Relaxed structures from a DFT study of CH3N adsorbed on Rh(111)

They can include metastable forms and reference structures, such as a clean host or a free molecule. Learned potentials proposed many of the starting structures, and made any amorphous part.

A slab (CH3NRh64), relaxed in rev-vdW-DF2 with the first 32 atoms held:
69
Lattice="10.7803 0 0 -5.3901 9.336 0 0 0 22.5" pbc="T T F"
Rh 0 1.556 6
Rh 2.695 1.556 6
Rh 5.39 1.556 6
Rh 8.085 1.556 6
Rh -1.347 3.89 6
Rh 1.347 3.89 6
Rh 4.043 3.89 6
Rh 6.738 3.89 6
Rh -2.695 6.224 6
Rh 0 6.224 6
Rh 2.695 6.224 6
Rh 5.39 6.224 6
Rh -4.043 8.558 6
Rh -1.348 8.558 6
Rh 1.348 8.558 6
Rh 4.043 8.558 6
Rh 1.347 0.778 8.2
Rh 4.043 0.778 8.2
Rh 6.738 0.778 8.2
Rh 9.433 0.778 8.2
Rh 0 3.112 8.2
Rh 2.695 3.112 8.2
Rh 5.39 3.112 8.2
Rh 8.085 3.112 8.2
Rh -1.347 5.446 8.2
Rh 1.347 5.446 8.2
Rh 4.043 5.446 8.2
Rh 6.738 5.446 8.2
Rh -2.695 7.78 8.2
Rh 0 7.78 8.2
Rh 2.695 7.78 8.2
Rh 5.39 7.78 8.2
Rh 6.732 7.005 10.347
Rh 5.382 0.001 10.36
Rh 8.086 0 10.359
Rh 1.343 2.334 10.365
Rh 4.034 2.339 10.367
Rh 6.733 2.34 10.36
Rh 9.428 2.337 10.372
Rh -0.007 4.672 10.363
Rh 2.692 4.672 10.365
Rh 5.394 4.677 10.376
Rh 8.077 4.677 10.369
Rh -1.36 7.005 10.369
Rh 1.342 7.004 10.372
Rh 4.048 7.005 10.371
Rh -2.7 9.328 10.376
Rh 5.39 9.33 10.371
Rh -0.001 1.559 12.537
Rh 2.681 1.559 12.536
Rh 5.381 1.561 12.527
Rh 8.078 1.562 12.53
Rh -1.354 3.897 12.538
Rh 1.339 3.895 12.531
Rh 4.033 3.9 12.536
Rh 6.733 3.85 12.527
Rh -0.01 6.226 12.538
Rh 2.692 6.223 12.537
Rh -1.315 8.582 12.527
Rh 1.338 8.561 12.53
Rh 3.99 8.588 12.527
Rh -2.667 6.208 12.624
Rh 5.353 6.214 12.625
Rh -4.053 8.595 12.626
N 6.736 7.003 13.798
C 6.731 7.005 15.254
H 6.731 5.968 15.624
H -3.152 7.524 15.625
H 5.832 7.523 15.62

A slab (CH3NRh64), relaxed in rev-vdW-DF2 with the first 32 atoms held:
69
Lattice="10.7803 0 0 -5.3901 9.336 0 0 0 22.5" pbc="T T F"
Rh 0 1.556 6
Rh 2.695 1.556 6
Rh 5.39 1.556 6
Rh 8.085 1.556 6
Rh -1.347 3.89 6
Rh 1.347 3.89 6
Rh 4.043 3.89 6
Rh 6.738 3.89 6
Rh -2.695 6.224 6
Rh 0 6.224 6
Rh 2.695 6.224 6
Rh 5.39 6.224 6
Rh -4.043 8.558 6
Rh -1.348 8.558 6
Rh 1.348 8.558 6
Rh 4.043 8.558 6
Rh 1.347 0.778 8.2
Rh 4.043 0.778 8.2
Rh 6.738 0.778 8.2
Rh 9.433 0.778 8.2
Rh 0 3.112 8.2
Rh 2.695 3.112 8.2
Rh 5.39 3.112 8.2
Rh 8.085 3.112 8.2
Rh -1.347 5.446 8.2
Rh 1.347 5.446 8.2
Rh 4.043 5.446 8.2
Rh 6.738 5.446 8.2
Rh -2.695 7.78 8.2
Rh 0 7.78 8.2
Rh 2.695 7.78 8.2
Rh 5.39 7.78 8.2
Rh -0.001 0 10.371
Rh 5.38 -0.001 10.374
Rh 8.081 0.006 10.368
Rh 1.344 2.334 10.364
Rh 4.038 2.333 10.366
Rh 6.736 2.335 10.367
Rh 9.425 2.335 10.368
Rh -2.7 4.677 10.374
Rh -0.009 4.672 10.365
Rh 2.689 4.672 10.361
Rh 5.389 4.673 10.366
Rh -4.043 7.007 10.365
Rh -1.355 7.006 10.362
Rh 1.34 7.008 10.365
Rh 4.041 7.005 10.364
Rh -2.7 9.334 10.365
Rh -0.001 1.552 12.532
Rh 2.684 1.611 12.534
Rh 5.376 1.55 12.529
Rh 8.079 1.56 12.536
Rh -1.36 3.905 12.532
Rh 1.338 3.892 12.529
Rh 4.045 3.889 12.53
Rh 6.736 3.905 12.529
Rh 0.04 6.201 12.536
Rh 2.689 6.232 12.529
Rh 5.337 6.206 12.534
Rh 1.328 8.561 12.532
Rh 4.046 8.561 12.532
Rh -2.696 6.211 12.632
Rh -4.073 8.576 12.641
Rh -1.336 8.566 12.632
N -2.709 7.788 13.836
C -2.711 7.789 15.29
H -3.608 7.27 15.662
H -1.813 7.271 15.663
H -2.712 8.826 15.662
